Relaxed structures: amorphous Al50Zn39B11 oxide

A learned potential made each cell by melting and quenching, and DFT then relaxed it at 0 K.

A cell of the glass, with its volume free (Al21B5O56Zn17), relaxed in r2SCAN+rVV10:
99
Lattice="10.676 0 0 0 10.676 0 0 0 10.676" pbc="T T T"
O 9.989 9.655 0.006
O 2.144 3.826 0.137
Al 4.972 1.958 0.196
O 8.733 1.478 0.478
Al 10.406 6.6 0.649
O 6.062 3.1 0.951
O 0.245 5.028 1.01
B 1.276 4.182 1.12
O 1.035 7.749 1.079
Al 9.62 0.238 1.237
O 0.7 0.77 1.178
Zn 7.947 3.129 1.17
Zn 5.522 6.123 1.16
Zn 7.785 8.565 1.355
O 3.953 1.772 1.65
Zn 2.155 1.845 1.839
O 9.279 7.233 1.899
O 6.29 7.66 2.106
O 4.164 5.322 2.215
Zn 4.737 3.431 2.304
O 1.345 3.521 2.401
O 8.67 10.058 2.437
O 7.961 4.67 2.48
Zn 0.243 8.508 2.561
Al 8.843 6.041 3.097
O 9.562 2.582 3.414
Al 0.165 3.755 3.753
Al 6.387 7.704 3.824
O 7.252 2.245 3.851
Al 4.356 5.471 3.937
O 10.307 5.477 3.903
Al 7.279 4.037 3.957
B 8.579 1.9 4.06
O 5.552 4.173 4.106
O 10.432 9.385 4.104
Al 8.66 9.876 4.247
O 7.736 6.644 4.324
O 4.805 7.112 4.413
O 6.985 9.223 4.483
O 2.202 6.863 4.772
O 2.464 9.503 4.805
O 8.833 0.854 4.92
O 3.816 1.974 4.911
Zn 5.633 2.378 5.216
O 3.309 4.836 5.225
O 0.808 3.42 5.321
Al 3.515 8.112 5.256
Zn 3.668 0.224 5.462
O 7.975 4.209 5.54
Zn 0.098 6.482 5.484
Al 0.87 9.689 5.454
B 2.398 5.771 5.581
O 4.83 9.294 5.823
Zn 2.608 3.035 5.928
O 8.61 9.354 6.175
Al 6.645 9.08 6.319
Zn 7.777 6.079 6.357
O 0.109 8.308 6.374
O 0.654 0.335 6.574
Zn 9.519 1.023 6.816
O 1.698 5.706 6.766
B 9.58 8.759 6.882
O 6.398 2.307 6.96
O 6.549 7.427 6.979
Al 7.687 3.489 7.126
Zn 0.189 3.936 7.1
O 9.785 5.867 7.1
O 3.218 7.917 7.066
O 3.578 0.264 7.528
Al 4.298 9.29 7.615
O 9.293 2.847 7.653
O 6.145 9.996 7.787
O 2.013 3.138 7.858
Zn 1.829 1.07 8.042
O 7.274 4.946 8.007
Al 2.5 6.67 8.074
Zn 5.189 1.393 8.182
O 9.381 8.494 8.222
Al 10.177 6.891 8.461
O 8.759 0.574 8.59
Zn 5.538 6.642 8.623
O 3.591 5.527 8.8
O 1.129 7.263 9.015
Al 2.999 3.868 9.233
O 4.652 8.48 9.196
O 4.267 2.698 9.423
Al 8.81 9.731 9.404
Al 9.225 2.12 9.495
O 0.32 1.742 9.64
Al 7.88 5.234 9.635
Al 5.939 9.64 9.553
O 1.848 10.661 9.847
O 9.329 6.372 9.898
O 8.569 3.702 10.043
O 5.531 0.531 10.088
O 6.469 6.062 10.247
O 7.422 9.068 10.213
Zn 1.276 8.896 10.251
B 0.93 0.825 10.429

A cell of the glass, with its volume free (Al22B4O56Zn17), relaxed in r2SCAN+rVV10:
99
Lattice="10.5377 0 0 0 10.5377 0 0 0 10.5377" pbc="T T T"
Zn 8.568 0.306 0.124
O 6.777 7.13 0.079
O 10.453 10.174 0.063
Zn 5.789 8.913 0.187
Zn 3.62 3.209 0.537
Al 0.588 4.229 0.636
B 7.995 7.338 0.711
O 6.525 0.073 0.824
O 8.455 8.639 0.789
Al 8.405 4.617 0.979
Al 10.212 8.551 0.966
O 8.774 6.334 1.117
O 3.812 5.059 1.212
Al 3.368 0.153 1.34
O 4.231 9.154 1.391
O 4.185 1.678 1.613
O 1.438 5.417 1.59
O 0.706 1.629 1.739
O 9.82 3.775 1.741
B 2.761 5.75 1.727
O 8.517 1.394 1.823
O 7.142 4.221 2.126
Zn 5.499 5.139 2.238
Al 7.174 0.481 2.446
O 2.882 6.87 2.535
Al 9.69 2.3 2.747
Al 4.249 7.975 2.697
O 10.466 8.334 2.699
B 1 0.774 2.765
O 2.155 10.534 2.769
O 5.657 6.98 2.886
Zn 0.952 6.744 3.226
O 7.812 9.684 3.355
Zn 4.538 2.006 3.497
O 0.072 0.902 3.741
O 4.959 3.858 3.737
Al 8.983 8.459 3.748
O 6.336 1.272 3.787
O 8.233 6.929 3.836
Zn 7.002 3.349 3.883
O 3.823 8.856 4.158
O 9.041 3.109 4.251
Zn 9.114 5.303 4.482
Al 6.543 6.731 4.488
Al 2.765 10.214 4.5
O 3.211 1.354 4.845
O 0.455 5.745 4.774
O 7.212 5.081 5.041
Zn 6.805 10.03 5.017
Al 4.597 4.482 5.333
O 4.896 6.179 5.333
O 6.1 8.241 5.407
O 9.246 8.836 5.458
O 1.487 9.657 5.506
Zn 10.334 10.52 5.494
O 2.852 4.219 5.563
Al 4.302 7.824 5.646
Al 2.374 2.526 5.901
Al 9.505 2.709 5.943
O 0.679 2.599 6.027
Al 1.702 5.548 6.056
O 2.592 7.108 6.121
O 9.008 1.074 6.319
O 5.482 3.516 6.506
O 3.864 9.167 6.8
Zn 7.092 4.648 6.919
Al 1.903 8.58 6.864
O 6.673 10.446 6.903
Al 9.123 8.105 7.04
O 8.746 3.718 7.149
O 0.273 7.759 7.496
O 2.815 2.214 7.599
Al 8.163 0.402 7.683
O 1.23 5.056 7.671
O 8.008 6.935 7.699
Al 5.278 9.74 7.69
Zn 4.743 2.459 7.821
O 9.112 9.517 8.205
O 1.64 9.664 8.239
Zn 1.195 3.255 8.305
Zn 2.851 0.503 8.562
O 4.819 0.621 8.684
O 6.011 5.315 8.675
Al 6.672 6.973 8.819
O 5.7 8.445 8.783
Zn 0.194 6.171 8.861
Zn 9.001 3.12 8.977
Al 0.178 9.117 8.997
O 7.809 1.326 9.145
O 0.016 1.885 9.11
B 6.239 4.248 9.526
O 5.254 3.254 9.709
O 10.003 4.698 9.921
Zn 6.025 1.437 10.09
O 7.481 4.055 10.06
O 0.346 7.724 10.123
O 2.448 0.47 10.47
Al 0.922 1.327 10.508
O 1.783 3.132 10.471

A cell of the glass, with its volume free (Al21B5O55Zn16), relaxed in r2SCAN+rVV10:
97
Lattice="10.2326 0 0 0 10.2326 0 0 0 10.2326" pbc="T T T"
Zn 4.377 0.808 0.17
O 8.815 1.951 0.555
O 3.075 2.136 0.603
O 8.763 6.642 0.675
O 0.728 0.868 0.835
O 3.742 7.201 0.84
O 1.7 8.956 1.015
O 9.106 9.2 1.081
Al 7.59 5.466 1.259
O 1.052 5.797 1.403
Zn 4.475 5.461 1.48
O 6.548 9.607 1.655
O 6.173 6.182 1.909
Al 3.13 8.48 1.872
Al 1.929 1.734 1.956
O 4.211 9.908 1.972
Al 9.869 6.54 2.132
Al 0.382 9.687 2.171
B 5.507 10.114 2.384
Zn 9.195 2.202 2.507
O 0.754 3.023 2.468
Al 8.062 9.339 2.541
O 3.183 4.506 2.576
O 5.186 3.336 2.705
Al 1.427 4.625 2.683
O 8.686 5.274 2.687
B 3.853 3.329 2.9
O 10.222 8.03 2.974
O 9.179 0.33 3.131
O 1.524 0.46 3.206
O 3.141 2.242 3.325
O 5.799 0.69 3.476
O 2.77 7.799 3.467
O 7.767 2.915 3.62
Zn 6.346 7.094 3.59
Al 6.109 2.417 3.858
O 7.613 8.479 4.002
O 0.782 5.412 4.106
Al 8.097 4.547 4.193
O 4.918 8.338 4.304
Zn 1.014 7.348 4.549
B 3.626 7.97 4.538
O 6.62 5.385 4.619
Al 1.865 1.588 4.72
Zn 4.689 0.104 5.004
Zn 9.434 9.973 4.989
O 5.539 2.626 5.501
O 1.941 3.28 5.452
O 3.02 0.608 5.657
O 9.056 4.432 5.654
O 0.454 1.079 5.77
Al 0.696 4.514 5.779
O 3.096 7.84 5.792
Zn 6.88 9.025 5.848
O 0.217 8.49 5.928
Al 5.861 5.616 6.153
O 8.069 0.316 6.255
Zn 3.766 3.247 6.285
O 4.164 5.279 6.374
O 1.315 5.972 6.607
O 6.398 7.27 6.579
Zn 1.621 9.72 6.552
Zn 6.658 1.614 6.776
O 5.52 10.225 6.773
Al 2.967 6.457 6.883
Zn 9.492 1.24 7.315
Al 8.516 4.356 7.398
Zn 10.221 7.21 7.377
O 6.613 4.713 7.509
O 0.075 3.902 7.613
Zn 3.917 0.464 7.736
O 8.02 2.652 8.025
O 8.686 6.113 7.955
O 3.803 2.435 8.074
Al 7.225 7.109 8.089
O 2.254 9.965 8.366
O 3.138 6.993 8.527
B 0.791 3.697 8.764
O 7.812 8.556 8.876
O 9.922 0.518 9.065
O 1.928 4.444 9.065
Al 5.898 4.878 9.134
O 5.911 6.649 9.218
O 0.415 7.979 9.208
O 4.784 9.354 9.447
Al 3.247 3.291 9.49
Al 4.43 7.652 9.499
Al 1.122 9.682 9.64
O 0.503 2.739 9.651
Zn 6.68 9.839 9.705
Al 7.533 2.526 9.766
O 6.177 1.458 9.863
Zn 1.824 6.405 9.924
O 4.47 4.447 9.973
Al 9.071 8.095 9.989
B 10.059 1.55 10.114
O 7.216 4.26 10.214

A cell of the glass, with its volume free (Al21B5O56Zn17), relaxed in r2SCAN+rVV10:
99
Lattice="10.3086 0 0 0 10.3086 0 0 0 10.3086" pbc="T T T"
O 6.655 1.115 0.108
O 5.535 8.492 0.288
O 3.904 0.025 0.393
Al 0.726 3.3 0.417
O 7.399 4.265 0.412
O 0.652 8.888 0.421
O 2.454 2.588 0.512
Al 8.684 5.616 0.543
Zn 3.093 6.284 0.516
Al 5.908 6.783 0.464
Al 2.356 0.845 0.622
Al 5.604 4.062 0.669
O 9.646 2.192 0.84
Zn 6.961 9.63 0.845
O 4.805 5.582 1.086
Al 9.759 7.983 1.381
Zn 5.218 1.117 1.541
O 7.2 6.48 1.636
O 8.599 9.33 1.703
Zn 9.858 0.492 1.854
O 9.774 6.222 1.902
O 5.152 3.003 1.986
O 1.474 0.756 2.157
O 0.855 3.853 2.228
O 2.377 6.41 2.357
Zn 9.198 3.033 2.659
Al 0.881 5.55 2.682
O 6.083 10.125 2.745
O 3.267 8.537 2.97
O 0.241 8.348 3.067
Zn 1.852 2.461 3.344
Al 7.444 5.979 3.315
B 3.149 7.197 3.259
Zn 1.654 9.588 3.407
O 9.192 1.256 3.539
O 8.143 4.326 3.537
Zn 7.725 9.345 3.517
O 3.658 1.409 3.643
Al 4.565 2.951 3.659
Zn 4.482 9.804 3.729
O 8.168 7.389 4.063
O 3.223 3.816 4.444
O 0.473 5.894 4.375
O 3.704 6.669 4.356
Al 9.871 7.447 4.4
O 6.269 5.501 4.599
O 5.936 2.785 4.717
O 0.492 2.935 4.9
Al 7.246 3.931 5.11
O 1.628 0.057 5.193
Al 9.663 1.611 5.168
O 7.621 10.012 5.299
Zn 6.217 1.01 5.421
Al 0.275 4.576 5.527
Al 4.938 6.251 5.467
Zn 3.111 1.206 5.672
O 4.604 10.19 5.697
O 8.244 2.469 5.911
O 9.995 8.373 5.901
O 8.933 4.897 6.031
Al 3.058 4.004 6.199
O 5.338 7.631 6.485
Al 8.694 9.496 6.507
O 9.945 0.532 6.631
Al 1.054 9.361 6.55
O 1.505 4.667 6.746
O 4.359 5.106 6.741
O 2.582 8.531 6.939
Al 4.275 8.966 6.899
O 6.917 4.51 7.035
B 8.086 5.289 7.024
O 3.304 2.498 7.072
B 7.797 2.18 7.23
O 6.562 1.619 7.302
O 8.231 6.369 7.768
Zn 6.615 7.666 7.948
O 8.107 8.865 8.001
Al 5.488 4.827 8.113
Zn 0.166 1.623 8.21
O 0.486 6.559 8.163
O 8.624 2.349 8.29
O 0.348 9.022 8.333
Zn 2.306 7.218 8.369
Al 9.396 7.568 8.494
O 4.741 9.535 8.538
Al 0.924 4.92 8.579
Zn 5.717 0.866 8.785
O 1.045 3.135 8.846
Zn 3.115 3.151 9.019
O 5.883 6.261 9.067
O 5.074 3.583 9.31
O 2.561 5.293 9.256
O 1.335 0.465 9.489
B 0.785 9.507 9.546
O 3.3 8.039 9.856
B 4.299 9.049 9.944
Zn 8.009 2.509 10.122
O 10.091 4.743 10.092
O 8.876 7.29 10.163

A cell of the glass, with its volume free (Al22B4O56Zn17), relaxed in r2SCAN+rVV10:
99
Lattice="10.3721 0 0 0 10.3721 0 0 0 10.3721" pbc="T T T"
O 6.846 5.92 0.05
Al 2.121 2.807 0.062
O 3.037 6.336 0.115
O 3.456 1.726 0.185
O 1.875 8.906 0.19
O 9.349 3.484 0.264
O 8.736 0.797 0.457
Zn 6.444 7.634 0.573
Zn 2.368 0.226 0.829
O 6.585 2.153 0.885
Zn 0.621 7.697 0.878
Al 10.105 2.072 1.025
O 4.712 4.052 1.073
O 9.174 8.471 1.1
O 4.974 8.636 1.23
O 0.542 5.938 1.467
O 1.259 3.138 1.631
Zn 3.706 5.583 1.711
Al 7.708 1.124 2.023
Al 5.892 3.303 2.199
O 9.401 1.652 2.648
Al 0.926 4.659 2.586
Al 8.307 8.378 2.613
O 7.22 9.807 2.559
O 2.251 0.636 2.697
O 7.072 7.104 2.66
Al 5.444 9.456 2.665
O 6.931 4.677 2.789
B 6.385 5.915 2.903
O 4.81 0.633 3.117
Zn 2.699 2.524 3.095
O 2.583 4.885 3.158
O 5.002 5.959 3.24
O 6.889 2.143 3.35
O 9.89 4.534 3.574
O 4.58 3.217 3.739
Zn 8.514 3.248 3.781
O 9.447 8.239 3.896
O 4.371 8.758 3.943
Zn 0.46 0.95 4.005
Al 3.182 10.248 4.071
Al 3.981 4.841 4.24
Zn 9.586 6.263 4.21
Al 5.368 1.722 4.447
O 1.432 2.528 4.539
O 1.566 9.726 4.713
O 1.168 6.798 4.818
Al 0.519 8.4 4.95
B 4.668 7.991 5.08
O 5.869 7.397 5.228
O 3.971 0.811 5.414
O 9.248 0.73 5.481
O 8.372 5.811 5.658
O 8.85 3.06 5.817
O 3.337 5.092 5.872
O 6.207 2.038 5.991
O 3.661 7.949 5.991
B 9.496 1.855 6.228
Al 6.728 6.22 6.176
Zn 1.533 3.12 6.313
O 5.882 4.649 6.303
Al 1.881 6.106 6.255
Zn 8.589 9.494 6.293
O 9.999 8.292 6.483
Al 9.324 4.633 6.587
O 0.668 4.882 6.727
O 6.816 9.575 6.889
Al 3.578 1.071 7.13
O 0.09 1.949 7.196
Al 6.946 3.33 7.159
Al 4.32 4.204 7.243
Al 6.421 0.839 7.259
O 3.206 2.78 7.266
Al 3.113 8.554 7.514
O 2.422 10.193 7.636
O 6.873 6.984 7.726
O 1.806 7.339 7.654
O 8.219 4.382 7.936
O 7.647 1.791 8.025
Al 0.148 7.882 8.11
O 4.965 0.732 8.179
Al 6.221 8.515 8.207
Zn 0.731 0.557 8.412
O 5.591 3.417 8.443
O 3.856 5.343 8.531
O 4.5 8.38 8.574
O 9.945 9.402 8.849
Zn 8.045 6.058 8.971
O 9.895 6.602 9.111
B 2.92 5.372 9.512
O 1.959 4.367 9.632
O 7.153 8.993 9.633
Zn 8.028 2.531 9.703
Zn 5.17 1.89 9.802
Zn 5.519 4.782 9.821
O 0.912 1.505 10.142
Al 8.749 9.545 10.131
Zn 10.36 5.04 10.182
Zn 3.635 8.213 10.314

A cell of the glass, with its volume free (Al21B5O55Zn16), relaxed in r2SCAN+rVV10:
97
Lattice="10.528 0 0 0 10.528 0 0 0 10.528" pbc="T T T"
Zn 9.812 2.708 0.026
Zn 5.407 5.533 0.385
O 10.227 7.029 0.42
O 3.64 1.874 0.539
O 8.605 9.659 0.563
O 1.073 0.149 0.81
Al 5.315 2.26 0.838
Al 1.958 1.818 0.884
O 9.466 4.252 0.931
Zn 8.472 7.78 1.001
O 6.072 3.846 1.232
Al 1.208 7.085 1.209
Zn 3.765 8.065 1.227
Zn 7.79 5.025 1.435
O 4.512 9.723 1.501
O 4.666 6.52 1.826
Zn 0.602 4.166 2.018
O 1.213 2.451 2.342
O 1.502 5.752 2.29
O 1.922 8.293 2.313
Al 1.354 9.953 2.438
O 5.411 1.559 2.489
O 8.26 6.57 2.57
Al 4.356 0.202 2.911
O 10.248 9.667 2.991
O 2.608 0.397 3.199
Zn 5.699 3.212 3.372
Al 5.239 6.649 3.425
Zn 2.092 6.819 3.765
O 5.919 5.115 3.949
O 6.392 7.853 3.992
Zn 1.644 1.902 4.085
O 7.635 3.606 4.165
Al 8.043 7.255 4.159
B 10.137 9.235 4.26
B 7.175 4.854 4.488
O 3.996 7.285 4.485
O 4.941 10.225 4.554
O 9.08 8.524 4.748
O 10.219 2.319 4.761
O 7.366 1.005 5.116
Al 8.492 2.352 5.087
O 4.839 2.611 5.111
O 0.683 9.547 5.096
O 7.842 5.784 5.238
O 2.111 3.351 5.315
Al 5.423 8.651 5.26
Al 5.636 1.066 5.472
O 1.829 6.531 5.575
Al 0.46 3.327 6.016
Al 3.665 3.481 6.125
Al 3.442 6.844 6.226
Zn 8.235 10.053 6.234
B 0.713 10.385 6.189
O 10.433 4.947 6.273
O 6.808 8.89 6.424
O 1.935 0.301 6.576
O 4.17 5.167 6.62
O 10.006 0.18 6.765
O 8.527 2.858 6.767
O 4.614 8.047 6.756
Zn 8.623 4.819 6.95
Al 0.844 6.235 7.018
O 5.083 0.852 7.165
O 10.192 7.398 7.5
Al 3.279 0.862 7.57
O 0.371 2.546 7.587
O 3.275 2.635 7.648
Al 9.399 1.582 7.808
O 2.456 7.219 7.794
Al 6.019 8.208 7.853
O 7.719 0.765 8.036
O 6.069 3.491 8.033
Al 5.327 5.025 8.02
O 6.449 6.46 8.166
Al 6.256 1.782 8.27
B 9.659 8.077 8.516
Zn 1.775 3.267 8.662
O 1.239 5.261 8.694
Zn 1.916 8.879 8.725
O 8.534 5.386 8.763
O 8.341 7.856 8.922
O 3.018 10.387 8.972
B 7.659 6.46 9.109
O 10.495 9.068 9.114
Al 2.69 6.168 9.191
O 5.778 9.097 9.31
O 4.22 5.362 9.377
O 9.678 1.192 9.573
Zn 7.352 10.152 9.725
Zn 10.111 5.436 9.863
O 6.016 1.355 10.004
Zn 4.518 10.369 10.177
O 1.212 3.055 10.424
Al 10.108 10.238 10.413
O 7.208 6.392 10.507
O 2.434 7.345 10.457
